Relaxed point defects in LiNa7 (P4/nmm)

Each is one defect in a periodic cell, named by the atoms that it adds and removes. Nearby atoms may have rearranged, and its site needn't be the most stable one. Unless it was free, the lattice is the bulk crystal's, which may come from another functional.

Cu in place of one Na atom (CuLi10Na69), relaxed in r2SCAN:
80
Lattice="7.4648 -3.7324 0 3.7324 7.4648 0 0 0 40.9188" pbc="T T T"
Li 0.937 0.937 0.427
Li 4.714 0.807 0.457
Li 8.527 0.985 0.457
Li 4.54 4.619 0.456
Li 8.349 4.795 0.456
Na 2.747 -0.946 2.596
Na 6.586 -0.917 2.593
Na 2.815 2.749 2.597
Na 6.531 2.8 2.601
Na 10.252 2.856 2.593
Na 0.933 0.934 5.342
Na 4.67 0.919 5.32
Na 8.411 0.938 5.319
Na 4.652 4.661 5.321
Na 8.394 4.679 5.32
Na 2.798 -0.939 8.082
Na 6.532 -0.928 8.083
Na 2.805 2.798 8.084
Na 6.532 2.799 8.07
Na 10.259 2.8 8.083
Na 0.934 0.933 10.848
Na 4.67 0.934 10.848
Na 8.398 0.936 10.848
Na 4.669 4.663 10.847
Na 8.396 4.664 10.847
Na 2.803 -0.933 13.616
Na 6.535 -0.932 13.615
Na 2.804 2.8 13.615
Na 6.536 2.8 13.618
Na 10.267 2.8 13.615
Na 0.939 0.934 16.383
Na 4.67 0.935 16.381
Na 8.403 0.933 16.381
Na 4.671 4.668 16.381
Na 8.404 4.666 16.381
Na 2.805 -0.93 19.148
Na 6.54 -0.932 19.148
Na 2.805 2.8 19.148
Na 6.538 2.802 19.149
Na 10.272 2.802 19.148
Na 0.94 0.936 21.913
Na 4.671 0.937 21.915
Na 8.403 0.935 21.915
Na 4.672 4.669 21.915
Na 8.405 4.668 21.915
Na 2.805 -0.929 24.682
Na 6.538 -0.931 24.683
Na 2.805 2.803 24.682
Na 6.538 2.803 24.678
Na 10.271 2.803 24.682
Na 4.675 0.94 27.444
Na 8.4 0.941 27.444
Na 4.674 4.663 27.444
Na 8.399 4.666 27.445
Na 0.938 0.936 27.458
Na 2.807 -0.949 30.207
Na 6.532 -0.912 30.206
Na 2.822 2.805 30.206
Na 10.251 2.798 30.205
Na 6.536 2.803 30.255
Na 0.935 0.935 32.865
Na 4.664 0.905 33.012
Na 8.431 0.93 33.011
Na 4.64 4.673 33.014
Na 8.406 4.697 33.014
Na 6.536 2.799 35.561
Na 6.65 -1.063 35.763
Na 2.684 -0.799 35.759
Na 2.671 2.687 35.757
Na 10.396 2.917 35.76
Na 4.647 0.916 38.037
Na 8.419 0.917 38.038
Na 4.649 4.684 38.035
Na 8.415 4.686 38.036
Cu 0.938 0.938 38.565
Li 6.756 -1.095 39.779
Li 2.576 -0.768 39.778
Li 2.639 2.58 39.78
Li 10.43 3.027 39.779
Li 6.531 2.8 39.982

Cu in place of one Li atom (CuLi9Na70), relaxed in r2SCAN:
80
Lattice="7.4648 -3.7324 0 3.7324 7.4648 0 0 0 40.9188" pbc="T T T"
Cu 0.933 0.936 0.629
Li 4.75 0.829 0.739
Li 8.504 1.019 0.739
Li 4.562 4.584 0.739
Li 8.314 4.773 0.739
Na 6.678 -1.041 2.691
Na 2.655 -0.82 2.695
Na 2.693 2.66 2.697
Na 10.378 2.949 2.689
Na 6.532 2.799 2.791
Na 4.681 0.897 5.358
Na 8.435 0.949 5.357
Na 4.631 4.653 5.357
Na 8.385 4.701 5.355
Na 0.934 0.935 5.529
Na 2.803 -0.954 8.119
Na 6.529 -0.912 8.12
Na 2.821 2.803 8.119
Na 6.533 2.799 8.079
Na 10.244 2.796 8.119
Na 0.935 0.933 10.843
Na 4.67 0.935 10.859
Na 8.397 0.935 10.859
Na 4.67 4.662 10.859
Na 8.397 4.662 10.859
Na 2.802 -0.933 13.598
Na 6.536 -0.935 13.599
Na 2.802 2.799 13.599
Na 6.536 2.799 13.604
Na 10.269 2.8 13.599
Na 0.939 0.934 16.342
Na 4.67 0.934 16.34
Na 8.404 0.933 16.339
Na 4.671 4.666 16.34
Na 8.404 4.666 16.34
Na 2.805 -0.93 19.08
Na 6.539 -0.933 19.08
Na 2.805 2.8 19.08
Na 6.538 2.801 19.079
Na 10.271 2.801 19.08
Na 0.94 0.936 21.821
Na 4.671 0.936 21.822
Na 8.404 0.934 21.821
Na 4.672 4.669 21.821
Na 8.406 4.668 21.821
Na 2.805 -0.931 24.561
Na 6.539 -0.93 24.561
Na 2.806 2.802 24.561
Na 6.538 2.802 24.561
Na 10.27 2.802 24.561
Na 0.938 0.936 27.299
Na 4.672 0.936 27.3
Na 8.403 0.937 27.301
Na 4.671 4.668 27.301
Na 8.402 4.668 27.301
Na 2.804 -0.932 30.044
Na 6.535 -0.929 30.043
Na 2.804 2.803 30.043
Na 6.536 2.802 30.042
Na 10.267 2.802 30.044
Na 0.936 0.936 32.79
Na 4.673 0.935 32.786
Na 8.401 0.941 32.786
Na 4.668 4.664 32.786
Na 8.396 4.669 32.787
Na 2.788 -0.948 35.504
Na 6.545 -0.913 35.505
Na 2.819 2.79 35.504
Na 6.533 2.801 35.545
Na 10.249 2.815 35.505
Na 0.934 0.937 38.101
Na 4.723 0.854 38.233
Na 8.48 0.994 38.232
Na 4.588 4.609 38.233
Na 8.338 4.747 38.233
Li 6.532 2.798 40.237
Li 10.448 3.077 40.349
Li 6.807 -1.115 40.35
Li 2.524 -0.745 40.352
Li 2.616 2.528 40.352
